Relaxed crystal structures

RbKSe (P4/nmm), relaxed in r2SCAN+rVV10:
{"group": "P4/nmm", "origin": 2, "cell": {"a": 5.074, "c": 8.437}, "sites": [["K", "2a", 0.75, 0.25, 0], ["Se", "2c", 0.25, 0.25, 0.2369], ["Rb", "2c", 0.25, 0.25, 0.6358]]}

RbTlSe (P4/nmm), relaxed in r2SCAN+rVV10:
{"group": "P4/nmm", "origin": 2, "cell": {"a": 4.95, "c": 8.491}, "sites": [["Tl", "2a", 0.75, 0.25, 0], ["Se", "2c", 0.25, 0.25, 0.2472], ["Rb", "2c", 0.25, 0.25, 0.6515]]}

Rb2PtSe2 (Immm), relaxed in r2SCAN+rVV10:
{"group": "Immm", "cell": {"a": 3.755, "b": 8.34, "c": 10.716}, "sites": [["Pt", "2a", 0, 0, 0], ["Se", "4h", 0, 0.3052, 0.5], ["Rb", "4i", 0, 0, 0.2902]]}

RbSbSeS (Cc), relaxed in r2SCAN+rVV10:
{"group": "Cc", "cell": {"a": 9.13, "b": 9.707, "c": 7.02, "beta": 120.4}, "sites": [["Sb", "4a", 0, 0.0878, 0.25], ["Rb", "4a", 0.0091, 0.6486, 0.2792], ["Se", "4a", 0.209, 0.9215, 0.2213], ["S", "4a", 0.8062, 0.9369, 0.2914]]}
